Relaxed structures: I-4 Ni3P(100) on C2/c Li3TaO4(001)

2 cells of Ni3P(100) on 2 of Li3TaO4(001), with [010] along [100]; the film is strained by −2.0% and −4.7% in the plane and +5.0% along its normal. The learned potential PET-MAD placed the film on the substrate, for up to three pairs of terminations. DFT then relaxed up to 6 Å on each side of the interface, with the rest of the substrate held and the rest of the film rigid, and the same atoms of each slab alone.

The interface (60 Li, 72 Ni, 80 O, 24 P and 20 Ta atoms), relaxed in r2SCAN+rVV10:
256
Lattice="5.9516 5.9714 0 -5.9912 5.9714 0 0 0 48" pbc="T T F"
O -0.949 3.635 7.063
O -3.479 6.938 7.107
O 2.492 6.938 7.107
O -0.969 9.607 7.063
Li 0.892 2.075 7.268
Li 0.328 5.115 7.344
Li -2.321 5.215 7.315
Li 3.65 5.215 7.315
Li 0.873 8.047 7.268
Li 0.308 11.086 7.344
O -0.701 0.812 7.473
Ta -2.029 2.138 7.537
O -0.721 6.783 7.473
Ta -2.049 8.109 7.537
O -3.65 3.66 7.55
O 2.321 3.66 7.55
O -2.255 2.321 9.419
Ta 2.016 3.764 9.447
O 0.756 5.145 9.406
Li -3.846 6.714 9.389
Li 2.125 6.714 9.389
O -2.275 8.293 9.419
Ta 1.996 9.735 9.447
O 0.736 11.117 9.406
Li -0.452 0.715 9.488
O 0.841 2.291 9.542
Li -0.472 6.687 9.488
O 0.821 8.263 9.542
Li -0.775 3.753 9.633
O -2.344 5.139 9.579
O 3.627 5.139 9.579
Li -0.795 9.725 9.633
O -3.632 3.819 11.445
O 2.339 3.819 11.445
Li 0.757 1.998 11.531
Ta -2.261 5.429 11.541
Ta 3.711 5.429 11.541
O -0.824 6.645 11.485
O 5.147 6.645 11.485
Li 0.737 7.97 11.531
Li -2.291 8.23 11.485
Li 3.681 8.23 11.485
O -0.828 3.833 11.64
Li -5.246 5.319 11.65
Li 0.726 5.319 11.65
O -3.675 6.668 11.601
O 2.296 6.668 11.601
O -0.848 9.804 11.64
O 0.669 2.297 13.548
Li 2.236 3.648 13.514
O -2.173 5.127 13.505
O 3.798 5.127 13.505
O 0.65 8.268 13.548
Li 2.216 9.62 13.514
Ta -0.755 3.532 13.595
Li -3.76 6.976 13.602
Li 2.211 6.976 13.602
Ta -0.775 9.503 13.595
O -2.179 2.3 13.651
O 0.639 5.145 13.694
Li -0.758 6.706 13.698
Li 5.213 6.706 13.698
O -2.199 8.271 13.651
O 0.619 11.117 13.694
O -0.673 3.829 15.561
Li -2.239 5.22 15.556
Li 3.733 5.22 15.556
O -3.809 6.656 15.603
O 2.163 6.656 15.603
O -0.693 9.8 15.561
O -0.645 0.669 15.749
Li 0.829 2.236 15.74
O -3.796 3.807 15.707
O 2.175 3.807 15.707
Ta -5.036 5.227 15.659
Ta 0.936 5.227 15.659
O -0.665 6.641 15.749
Li -2.519 8.221 15.652
Li 0.809 8.208 15.74
Li 3.452 8.221 15.652
Li -0.844 3.74 17.63
O 0.63 5.307 17.62
Li -0.864 9.711 17.63
O 0.61 11.278 17.62
Li -3.487 3.726 17.718
Li 2.484 3.726 17.718
Ta -0.97 6.72 17.71
Ta 5.001 6.72 17.71
O -2.21 8.14 17.663
O 3.761 8.14 17.663
O 0.658 2.147 17.809
O -2.198 5.292 17.766
O 3.774 5.292 17.766
Li -3.768 6.727 17.813
Li 2.204 6.727 17.813
O 0.639 8.119 17.809
O -0.654 0.831 19.676
O 2.164 3.676 19.719
Li -5.248 5.242 19.672
Li 0.723 5.242 19.672
O -0.674 6.802 19.676
O 2.144 9.648 19.719
Ta 0.74 2.445 19.775
O -0.685 3.679 19.822
Li -2.246 4.971 19.767
Li 3.725 4.971 19.767
Ta 0.72 8.416 19.775
O -0.704 9.651 19.822
Li -2.251 2.328 19.855
O -3.833 6.82 19.865
O 2.139 6.82 19.865
Li -2.271 8.299 19.855
O 0.823 2.141 21.732
O 0.801 8.118 21.735
Li -0.766 3.993 21.825
O -2.333 5.29 21.782
O 3.639 5.278 21.777
Ta -3.764 6.514 21.824
Ta 2.222 6.518 21.823
Li -0.757 6.644 21.762
Li 5.214 6.627 21.752
Li -0.781 9.952 21.833
Li 2.217 3.727 21.916
O -5.169 5.274 21.883
O 0.798 5.289 21.881
O -2.366 8.148 21.934
O 3.599 8.135 21.911
Li 2.223 9.685 21.907
O -0.805 3.664 23.805
O -3.681 6.814 23.783
O 2.313 6.805 23.786
Li 0.761 8.236 23.82
O -0.79 0.797 23.921
Ta -2.015 2.22 23.88
Li 0.789 2.276 23.878
Li 0.495 5.228 23.873
Li 3.811 5.212 23.947
O -0.823 6.823 23.927
Ta -2.087 8.226 23.886
O -0.827 9.635 23.857
Li 0.508 11.184 23.905
O 2.335 3.676 24.049
Li -2.158 5.225 23.959
O -3.639 3.628 24.064
O -2.264 2.269 25.813
O 0.758 5.188 25.838
Li -3.905 6.692 25.771
Li 2.239 6.767 25.802
O -2.372 8.217 25.85
Li -0.75 3.725 25.861
Li -0.549 6.765 25.896
Li -0.707 9.837 25.893
O 0.833 11.051 25.89
Li -0.671 0.673 26.023
O 0.848 2.337 25.964
Ta -3.772 3.789 26.042
O -2.275 5.099 25.968
Ta 2.162 3.865 26.053
O 3.713 5.077 26.078
O 0.946 8.237 26.141
Ni 0.34 5.229 27.748
Ni -2.224 5.494 27.82
Ni -2.709 8.212 27.765
Ni 0.785 2.516 27.867
Ni 4.064 4.823 28.212
Ni 1.106 7.863 28.165
P 2.191 5.904 28.429
P -0.819 8.836 28.422
P -1.116 2.572 28.803
P -4.106 5.6 28.824
Ni -3.093 3.512 28.924
Ni -0.094 0.514 29.004
Ni 1.859 3.991 29.422
Ni -1.161 6.942 29.398
Ni -0.745 4.505 29.721
Ni 3.493 7.047 29.72
Ni 0.489 10.034 29.692
Ni -3.745 7.506 29.761
Ni 1.067 6.323 30.212
Ni -1.916 9.283 30.229
P 4.757 5.382 30.518
P 1.766 8.395 30.503
Ni 0.149 2.403 30.645
Ni -2.842 5.379 30.639
Ni -2.205 3.01 31.253
P 0.816 4.41 31.302
Ni -5.201 5.985 31.28
P -2.174 7.389 31.315
Ni 2.885 5.147 31.643
Ni -0.108 8.129 31.639
Ni -0.775 5.769 32.042
Ni 2.218 2.79 32.051
Ni 4.595 6.912 32.176
Ni 1.603 9.89 32.176
Ni 2.111 7.309 32.441
Ni -0.883 10.287 32.455
P 0.619 1.434 32.877
Ni -0.361 3.413 32.937
P -2.376 4.415 32.875
Ni -3.354 6.397 32.94
P 3.284 4.08 33.641
Ni 1.302 5.069 33.569
P 0.288 7.066 33.641
Ni -1.694 8.055 33.569
Ni -2.569 2.587 34.022
Ni -5.565 5.572 34.022
Ni 3.762 6.063 34.299
Ni 0.767 9.049 34.299
Ni 1.927 2.483 34.462
Ni -1.068 5.468 34.462
Ni -0.419 1.832 34.833
Ni -3.414 4.817 34.833
P 0.29 3.89 35.222
P -2.706 6.876 35.222
Ni 1.708 6.906 35.29
Ni -1.288 9.892 35.29
Ni 2.307 4.533 35.851
P 5.293 5.912 35.926
Ni -0.688 7.519 35.851
P 2.297 8.898 35.926
Ni -1.58 3.638 36.278
Ni -4.575 6.623 36.278
Ni 3.684 7.234 36.694
Ni 0.689 10.219 36.694
Ni 0.186 5.465 36.794
Ni -2.809 8.451 36.794
Ni 0.669 2.816 37.082
Ni -2.327 5.802 37.082
Ni 4.139 4.851 37.608
P 2.151 5.866 37.603
Ni 1.143 7.837 37.608
P -0.844 8.851 37.603
Ni -0.189 0.552 38.137
Ni -3.185 3.538 38.137
P -1.201 2.562 38.205
P -4.196 5.548 38.205
Ni 1.922 4.012 38.677
Ni -1.073 6.997 38.677
Ni -0.655 4.542 38.814
Ni -3.651 7.527 38.814
Ni 3.509 6.952 39.181
Ni 0.514 9.938 39.181
Ni 1.155 6.246 39.548
Ni -1.841 9.232 39.548
Ni 0.199 2.408 39.786
Ni -2.796 5.394 39.786
P 4.941 5.367 40.037
P 1.945 8.352 40.037
Ni -2.049 3.211 40.334
Ni -5.044 6.197 40.334
P 0.796 4.298 40.684
Ni 2.937 5.02 40.67
P -2.2 7.284 40.684
Ni -0.059 8.005 40.67
Ni 2.209 2.662 40.988
Ni -0.786 5.647 40.988

The strained slab of I-4 Ni3P(100) alone (72 Ni and 24 P atoms), relaxed in r2SCAN+rVV10:
96
Lattice="5.9516 5.9714 0 -5.9912 5.9714 0 0 0 26.88" pbc="T T F"
Ni 0.219 5.438 6.899
Ni -2.776 8.423 6.899
Ni 0.745 2.897 7.055
Ni -2.25 5.882 7.054
P 2.241 5.856 7.074
P -0.754 8.842 7.074
Ni 4.148 4.851 7.363
Ni 1.153 7.837 7.363
P -1.192 2.608 7.702
P -4.188 5.594 7.702
Ni -0.106 0.62 7.905
Ni -3.102 3.606 7.904
Ni 1.997 4.123 8.447
Ni -0.999 7.108 8.447
Ni 3.424 7.047 8.568
Ni 0.429 10.033 8.568
Ni -0.78 4.517 8.703
Ni -3.775 7.503 8.703
Ni 1.129 6.287 9.219
Ni -1.867 9.273 9.219
P 4.759 5.427 9.462
P 1.763 8.412 9.461
Ni 0.135 2.431 9.613
Ni -2.861 5.417 9.613
Ni -2.214 3.023 10.187
Ni -5.21 6.009 10.187
P 0.815 4.426 10.275
P -2.181 7.412 10.275
Ni 2.914 5.158 10.62
Ni -0.082 8.143 10.62
Ni 2.211 2.806 11.003
Ni -0.784 5.792 11.003
Ni 4.592 6.932 11.126
Ni 1.597 9.918 11.126
Ni 2.119 7.323 11.408
Ni -0.876 10.308 11.408
P 0.615 1.442 11.825
P -2.381 4.428 11.825
Ni -0.37 3.427 11.9
Ni -3.366 6.412 11.9
Ni 1.307 5.078 12.526
Ni -1.689 8.064 12.526
P 3.289 4.089 12.598
P 0.293 7.075 12.598
Ni -2.564 2.596 12.979
Ni -5.56 5.582 12.979
Ni 3.767 6.072 13.256
Ni 0.771 9.058 13.256
Ni 1.932 2.492 13.419
Ni -1.063 5.478 13.419
Ni -0.414 1.841 13.79
Ni -3.409 4.827 13.79
P 0.295 3.9 14.179
P -2.701 6.885 14.179
Ni 1.712 6.915 14.247
Ni -1.283 9.901 14.247
Ni 2.312 4.542 14.808
Ni -0.683 7.528 14.808
P 5.298 5.921 14.883
P 2.302 8.907 14.883
Ni -1.575 3.647 15.235
Ni -4.57 6.632 15.235
Ni 3.689 7.243 15.651
Ni 0.693 10.228 15.651
Ni 0.191 5.474 15.751
Ni -2.804 8.46 15.751
Ni 0.674 2.825 16.039
Ni -2.322 5.811 16.039
Ni 4.144 4.861 16.565
P 2.156 5.875 16.56
Ni 1.148 7.846 16.565
P -0.84 8.86 16.56
Ni -0.184 0.561 17.094
Ni -3.18 3.547 17.094
P -1.196 2.571 17.162
P -4.192 5.557 17.162
Ni 1.927 4.021 17.634
Ni -1.069 7.007 17.634
Ni -0.651 4.551 17.771
Ni -3.646 7.536 17.771
Ni 3.514 6.962 18.138
Ni 0.518 9.947 18.138
Ni 1.16 6.255 18.505
Ni -1.836 9.241 18.505
Ni 0.204 2.417 18.743
Ni -2.791 5.403 18.743
P 4.946 5.376 18.994
P 1.95 8.361 18.994
Ni -2.044 3.22 19.291
Ni -5.04 6.206 19.291
P 0.801 4.307 19.641
Ni 2.942 5.029 19.627
P -2.195 7.293 19.641
Ni -0.054 8.014 19.627
Ni 2.214 2.671 19.945
Ni -0.782 5.656 19.945

The interface (60 Li, 72 Ni, 80 O, 24 P and 20 Ta atoms), relaxed in r2SCAN+rVV10:
256
Lattice="5.9516 5.9714 0 -5.9912 5.9714 0 0 0 48" pbc="T T F"
O -2.341 5.465 7.019
O 3.631 5.465 7.019
O 0.967 1.977 7.094
O 0.948 7.949 7.094
Li -0.744 0.831 7.225
Li -0.764 6.803 7.225
Li 2.076 3.593 7.314
Li -0.892 4.143 7.325
Li 2.057 9.565 7.314
Li -0.911 10.114 7.325
O -5.174 5.197 7.458
O 0.797 5.197 7.458
Ta -3.845 6.519 7.515
Ta 2.126 6.519 7.515
O -2.349 8.183 7.535
O 3.622 8.183 7.535
Li 0.748 2.277 9.347
Li 0.728 8.248 9.347
Ta -2.023 2.307 9.431
O -0.812 3.726 9.394
O -3.658 6.741 9.398
O 2.314 6.741 9.398
Ta -2.043 8.278 9.431
O -0.832 9.697 9.394
O -0.793 0.869 9.515
Li 0.451 5.229 9.469
O -0.812 6.841 9.515
Li 0.431 11.2 9.469
O -3.654 3.642 9.563
O 2.318 3.642 9.563
Li -2.142 5.285 9.641
Li 3.829 5.284 9.641
O -2.369 8.306 11.427
O 3.602 8.306 11.427
Li -0.503 0.767 11.519
Ta 2.029 3.725 11.524
O 0.794 5.15 11.471
Li -3.842 6.729 11.467
Li -0.523 6.738 11.519
Li 2.13 6.729 11.467
Ta 2.009 9.696 11.524
O 0.774 11.122 11.471
O 0.797 2.309 11.589
Li -0.767 3.742 11.637
O -2.329 5.137 11.627
O 3.643 5.137 11.627
O 0.777 8.28 11.589
Li -0.787 9.714 11.637
Li -2.251 2.259 13.484
O -3.647 3.819 13.489
O 2.324 3.819 13.489
O -0.829 6.665 13.531
O 5.142 6.665 13.531
Li -2.27 8.23 13.484
Li 0.752 1.988 13.58
Ta -2.254 5.432 13.588
Ta 3.718 5.433 13.588
O -3.678 6.667 13.635
O 2.294 6.667 13.635
Li 0.732 7.959 13.58
O -0.835 3.837 13.678
Li -5.244 5.316 13.668
Li 0.727 5.316 13.668
O -0.855 9.809 13.678
O -2.173 5.127 15.548
O 3.798 5.127 15.548
O 0.669 2.297 15.591
Ta -0.755 3.532 15.638
Li 2.236 3.648 15.558
Li -3.76 6.976 15.646
Li 2.211 6.976 15.646
O 0.65 8.268 15.591
Ta -0.775 9.503 15.638
Li 2.216 9.62 15.558
O -2.179 2.3 15.694
O 0.639 5.145 15.737
Li -0.758 6.706 15.742
Li 5.213 6.706 15.742
O -2.199 8.271 15.694
O 0.619 11.117 15.737
O -0.673 3.829 17.604
Li -2.239 5.22 17.6
Li 3.733 5.22 17.6
O -3.809 6.656 17.647
O 2.163 6.656 17.647
O -0.693 9.8 17.604
Ta -5.036 5.227 17.703
Ta 0.936 5.227 17.703
Li -2.519 8.221 17.695
Li 3.452 8.221 17.695
O -0.645 0.669 17.793
Li 0.829 2.236 17.783
O -3.796 3.807 17.75
O 2.175 3.807 17.75
O -0.665 6.641 17.793
Li 0.809 8.208 17.783
Li -0.844 3.74 19.673
O 0.63 5.307 19.664
O -2.21 8.14 19.707
O 3.761 8.14 19.707
Li -0.864 9.711 19.673
O 0.61 11.278 19.664
Li -3.487 3.726 19.761
Li 2.484 3.726 19.761
O -2.198 5.292 19.81
O 3.774 5.292 19.81
Ta -0.97 6.72 19.754
Ta 5.001 6.72 19.754
O 0.658 2.147 19.853
Li -3.768 6.727 19.857
Li 2.204 6.727 19.857
O 0.639 8.119 19.853
O -0.663 0.842 21.718
O -0.671 6.799 21.719
Li 0.678 11.214 21.729
Ta 0.727 2.452 21.813
O 2.158 3.673 21.762
Li -2.245 4.974 21.817
Li 3.729 4.987 21.811
Li 0.721 5.247 21.75
Ta 0.723 8.416 21.819
O 2.148 9.641 21.764
Li -2.245 2.315 21.886
O -0.696 3.678 21.874
O -3.852 6.824 21.907
O 2.164 6.826 21.911
Li -2.269 8.295 21.882
O -0.704 9.645 21.862
O 0.812 2.165 23.785
O -2.36 5.287 23.806
O 3.648 5.267 23.831
Li -0.744 6.608 23.804
O 0.812 8.103 23.763
Li -0.786 9.996 23.841
Li 2.242 3.737 23.917
Li -0.821 3.902 23.905
O -5.208 5.282 23.893
O 0.831 5.27 23.933
Ta -3.803 6.509 23.856
Ta 2.25 6.526 23.871
Li 5.178 6.714 23.924
O -2.391 8.136 23.973
Li 2.257 9.649 23.954
O 3.624 8.112 24.083
Li 0.739 2.415 25.833
Li -2.184 5.241 25.812
O -3.745 6.756 25.817
O 2.253 6.772 25.848
Li 0.725 8.228 25.814
O -0.784 9.597 25.814
O -0.916 3.675 25.9
Li 0.526 5.34 25.907
O -0.822 6.777 25.879
Ta -2.061 8.258 25.883
Li 0.546 11.011 25.899
Li 3.751 5.154 26.024
O 5.115 6.803 25.996
O 2.246 9.584 25.982
Ta 3.695 8.21 26.149
O 2.47 3.567 26.196
Ni -4.087 6.682 27.732
Ni -3.602 3.996 27.834
Ni -1.121 3.988 27.783
Ni -0.574 0.994 27.865
Ni 2.704 3.345 28.258
P -2.181 7.318 28.435
P 0.81 4.362 28.471
Ni -0.234 6.376 28.51
P 3.471 7.039 28.829
P 0.477 10.041 28.858
Ni 4.495 4.985 29.043
Ni 1.532 7.998 29.052
Ni -2.542 5.438 29.445
Ni 0.465 2.464 29.451
Ni -2.106 2.999 29.745
Ni -0.885 8.526 29.746
Ni 2.106 5.544 29.754
Ni -5.101 6 29.752
Ni -0.296 4.76 30.321
Ni -3.287 7.777 30.252
P 3.39 3.877 30.555
P 0.411 6.888 30.601
Ni 4.732 6.857 30.675
Ni 1.748 9.859 30.695
Ni 2.393 7.479 31.328
Ni -0.611 10.451 31.318
P -0.561 2.875 31.352
P -3.54 5.886 31.358
Ni 1.522 3.619 31.693
Ni -1.473 6.617 31.704
Ni 0.849 1.264 32.094
Ni -2.145 4.255 32.106
Ni 3.231 5.39 32.224
Ni 0.239 8.391 32.241
Ni 0.752 5.787 32.506
Ni -2.249 8.781 32.501
P 5.204 5.885 32.929
P 2.215 8.879 32.94
Ni -1.717 1.893 32.993
Ni -4.719 4.886 32.993
Ni -0.062 3.555 33.623
Ni -3.058 6.541 33.623
P 1.92 2.566 33.695
P -1.076 5.552 33.695
Ni 2.018 7.044 34.077
Ni -0.977 10.03 34.077
Ni 2.398 4.55 34.354
Ni -0.597 7.535 34.354
Ni 0.563 0.969 34.517
Ni -2.432 3.955 34.517
Ni 4.169 6.289 34.888
Ni 1.173 9.275 34.888
P -1.074 2.377 35.276
P -4.069 5.362 35.276
Ni 0.344 5.392 35.344
Ni -2.652 8.378 35.344
Ni 0.943 3.019 35.905
Ni -2.052 6.005 35.905
P 3.929 4.399 35.98
P 0.934 7.384 35.98
Ni 3.008 8.095 36.333
Ni 0.012 11.081 36.333
Ni 2.32 5.72 36.748
Ni -0.675 8.706 36.748
Ni -1.178 3.951 36.849
Ni -4.173 6.937 36.849
Ni -0.695 1.302 37.136
Ni -3.691 4.288 37.136
Ni 2.775 3.338 37.662
P 0.787 4.352 37.657
Ni -0.221 6.323 37.662
P -2.208 7.337 37.657
Ni 4.399 5.01 38.191
Ni 1.403 7.995 38.191
P 3.387 7.02 38.26
P 0.391 10.005 38.26
Ni 0.558 2.498 38.731
Ni -2.437 5.484 38.731
Ni -2.019 3.028 38.868
Ni -5.015 6.013 38.868
Ni 2.145 5.439 39.235
Ni -0.851 8.424 39.235
Ni -0.209 4.732 39.602
Ni -3.204 7.718 39.602
Ni 4.787 6.866 39.841
Ni 1.792 9.851 39.841
P 3.577 3.853 40.092
P 0.581 6.838 40.092
Ni 2.539 7.669 40.388
Ni -0.457 10.654 40.388
P -0.568 2.784 40.738
Ni 1.573 3.506 40.724
P -3.564 5.77 40.738
Ni -1.423 6.491 40.724
Ni 0.845 1.148 41.042
Ni -2.15 4.133 41.042

The interface (60 Li, 72 Ni, 80 O, 24 P and 20 Ta atoms), relaxed in r2SCAN+rVV10:
256
Lattice="5.9516 5.9714 0 -5.9912 5.9714 0 0 0 48" pbc="T T F"
O -2.341 5.465 6.938
O 3.631 5.465 6.938
O 0.967 1.977 7.013
O 0.948 7.949 7.013
Li -0.744 0.831 7.143
Li -0.764 6.803 7.143
Li 2.076 3.593 7.233
Li -0.892 4.143 7.243
Li 2.057 9.565 7.233
Li -0.911 10.114 7.243
O -5.174 5.197 7.376
O 0.797 5.197 7.376
Ta -3.845 6.519 7.433
Ta 2.126 6.519 7.433
O -2.349 8.183 7.453
O 3.622 8.183 7.453
Ta -2.023 2.307 9.349
Li 0.748 2.277 9.265
O -0.812 3.726 9.312
O -3.658 6.741 9.316
O 2.314 6.741 9.316
Li 0.728 8.248 9.265
Ta -2.043 8.278 9.349
O -0.832 9.697 9.312
O -0.793 0.869 9.433
Li 0.451 5.229 9.387
O -0.812 6.841 9.433
Li 0.431 11.2 9.387
O -3.654 3.642 9.481
O 2.318 3.642 9.481
Li -2.142 5.285 9.559
Li 3.829 5.284 9.559
O -2.369 8.306 11.345
O 3.602 8.306 11.345
Li -0.503 0.767 11.437
Ta 2.029 3.725 11.442
O 0.794 5.15 11.39
Li -3.842 6.729 11.385
Li -0.523 6.738 11.437
Li 2.13 6.729 11.385
Ta 2.009 9.696 11.442
O 0.774 11.122 11.39
O 0.797 2.309 11.507
O -2.329 5.137 11.546
O 3.643 5.137 11.546
O 0.777 8.28 11.507
Li -0.767 3.742 11.555
Li -0.787 9.714 11.555
Li -2.251 2.259 13.403
O -3.647 3.819 13.407
O 2.324 3.819 13.407
O -0.829 6.665 13.45
O 5.142 6.665 13.45
Li -2.27 8.23 13.403
Li 0.752 1.988 13.498
Ta -2.254 5.432 13.506
Ta 3.718 5.433 13.506
Li 0.732 7.959 13.498
O -0.835 3.837 13.596
Li -5.244 5.316 13.586
Li 0.727 5.316 13.586
O -3.678 6.667 13.553
O 2.294 6.667 13.553
O -0.855 9.809 13.596
O 0.669 2.297 15.509
Li 2.236 3.648 15.476
O -2.173 5.127 15.467
O 3.798 5.127 15.467
O 0.65 8.268 15.509
Li 2.216 9.62 15.476
O -2.179 2.3 15.613
Ta -0.755 3.532 15.557
Li -3.76 6.976 15.564
Li 2.211 6.976 15.564
O -2.199 8.271 15.613
Ta -0.775 9.503 15.557
O 0.639 5.145 15.655
Li -0.758 6.706 15.66
Li 5.213 6.706 15.66
O 0.619 11.117 15.655
O -0.673 3.829 17.523
Li -2.239 5.22 17.518
Li 3.733 5.22 17.518
O -0.693 9.8 17.523
Ta -5.036 5.227 17.621
Ta 0.936 5.227 17.621
O -3.809 6.656 17.565
O 2.163 6.656 17.565
Li -2.519 8.221 17.614
Li 3.452 8.221 17.614
O -0.645 0.669 17.711
Li 0.829 2.236 17.702
O -3.796 3.807 17.669
O 2.175 3.807 17.669
O -0.665 6.641 17.711
Li 0.809 8.208 17.702
Li -0.844 3.74 19.592
O 0.63 5.307 19.582
O -2.21 8.14 19.625
O 3.761 8.14 19.625
Li -0.864 9.711 19.592
O 0.61 11.278 19.582
Li -3.487 3.726 19.68
Li 2.484 3.726 19.68
O -2.198 5.292 19.728
O 3.774 5.292 19.728
Ta -0.97 6.72 19.672
Ta 5.001 6.72 19.672
O 0.658 2.147 19.771
Li -3.768 6.727 19.775
Li 2.204 6.727 19.775
O 0.639 8.119 19.771
O -0.667 0.825 21.63
Li -5.244 5.231 21.617
O -0.671 6.806 21.643
Ta 0.743 2.446 21.728
O 2.159 3.682 21.693
Li -2.238 4.986 21.733
Li 3.728 4.987 21.734
Li 0.713 5.254 21.684
Ta 0.717 8.411 21.745
O 2.143 9.647 21.686
Li -2.259 2.322 21.755
O -0.696 3.666 21.775
O -3.846 6.824 21.812
O 2.163 6.855 21.845
Li -2.267 8.289 21.821
O -0.7 9.648 21.789
Li 5.189 6.641 23.604
O 0.771 2.111 23.673
O 3.663 5.319 23.729
O 0.829 8.143 23.717
Li -3.704 3.694 23.795
Li 2.225 3.746 23.802
Li -0.843 3.893 23.771
O -2.36 5.254 23.755
O 0.803 5.305 23.808
Ta -3.79 6.491 23.79
Ta 2.229 6.538 23.822
Li -0.773 6.641 23.796
Li -0.772 9.99 23.806
O -5.198 5.254 23.864
O -2.38 8.148 23.875
O 3.649 8.13 24.014
O -0.811 3.59 25.688
Li 0.668 4.944 25.699
O -3.762 6.824 25.679
Li 0.753 2.255 25.755
O 2.256 3.707 25.839
O 2.322 6.794 25.765
Ta -2.204 8.379 25.813
O -0.883 9.7 25.829
Li -2.193 5.19 25.888
O -0.928 6.885 25.88
Li 0.736 8.213 25.911
Ta -2.102 2.27 26.004
Li 3.736 5.262 26.019
Li 0.589 11.116 26.016
O -3.538 3.555 26.345
O 5.117 6.797 26.417
Ni 1.931 3.873 27.831
Ni -1.071 6.843 27.859
P 0.01 4.924 28.178
P -3.021 7.867 28.226
Ni -0.199 0.513 28.287
Ni -3.175 3.404 28.288
Ni -0.634 2.941 28.639
Ni -3.611 5.874 28.682
Ni 1.354 6.529 28.69
Ni -1.662 9.487 28.717
Ni 3.656 7.169 29.108
Ni 0.658 10.145 29.126
P 2.973 5.119 29.335
P -0.022 8.097 29.353
Ni 1.415 2.092 29.64
Ni -1.54 5.078 29.644
Ni 0.985 4.518 30.135
P -2.154 3.061 30.191
P -5.16 6.039 30.178
Ni -2.011 7.489 30.162
Ni 4.777 5.302 30.519
Ni 1.785 8.293 30.528
Ni -0.582 1.683 30.968
Ni -3.568 4.671 30.971
Ni 3.062 3.557 31.103
Ni 0.072 6.542 31.114
Ni 2.572 6.146 31.317
Ni -0.427 9.132 31.331
P 1.08 3.032 31.765
P -1.915 6.016 31.776
Ni -0.912 4.032 31.858
Ni -3.918 7.017 31.86
P 4.361 6.357 32.531
Ni 3.35 8.361 32.468
P 1.368 9.345 32.533
Ni 0.35 11.347 32.468
Ni 1.32 4.881 32.902
Ni -1.68 7.866 32.91
Ni 3.915 4.38 33.209
Ni 0.921 7.369 33.215
Ni -0.214 1.986 33.373
Ni -3.211 4.97 33.373
Ni 2.145 2.639 33.738
Ni -0.851 5.625 33.738
P -1.56 3.567 34.127
P -4.555 6.552 34.127
Ni 2.974 6.522 34.195
Ni -0.021 9.508 34.195
P 2.365 4.513 34.827
Ni 5.39 5.94 34.758
P -0.631 7.498 34.827
Ni 2.394 8.926 34.758
Ni 0.306 3.801 35.215
Ni -2.689 6.787 35.215
Ni 0.958 6.153 35.586
Ni -2.037 9.139 35.586
Ni -1.427 2.012 35.745
Ni -4.423 4.998 35.745
Ni 1.05 1.633 36.02
Ni -1.946 4.618 36.02
P 2.555 7.54 36.444
P -0.441 10.526 36.444
Ni 3.548 5.558 36.502
Ni 0.552 8.544 36.502
Ni 1.912 3.866 37.068
Ni -1.083 6.851 37.068
P -0.092 4.834 37.151
P -3.087 7.82 37.151
Ni -0.189 0.397 37.633
Ni -3.184 3.382 37.633
Ni -0.621 2.871 37.843
Ni -3.616 5.857 37.843
Ni 1.276 6.426 37.975
Ni -1.719 9.412 37.975
Ni 3.604 7.133 38.451
Ni 0.609 10.119 38.451
Ni 1.464 2.021 38.73
Ni -1.531 5.007 38.73
P 2.92 5.033 38.707
P -0.076 8.019 38.707
Ni 0.856 4.384 39.307
Ni -2.14 7.369 39.307
P -2.178 2.997 39.618
P -5.173 5.983 39.618
Ni 4.73 5.281 39.84
Ni 1.734 8.267 39.84
Ni -0.469 1.754 40.23
Ni -3.464 4.74 40.23
Ni 2.975 3.52 40.288
Ni -0.021 6.505 40.288
Ni 2.367 6.03 40.456
Ni -0.628 9.016 40.456
Ni -0.959 4.162 40.977
Ni -3.955 7.147 40.977
P 1.003 3.138 41.136
P -1.993 6.124 41.136
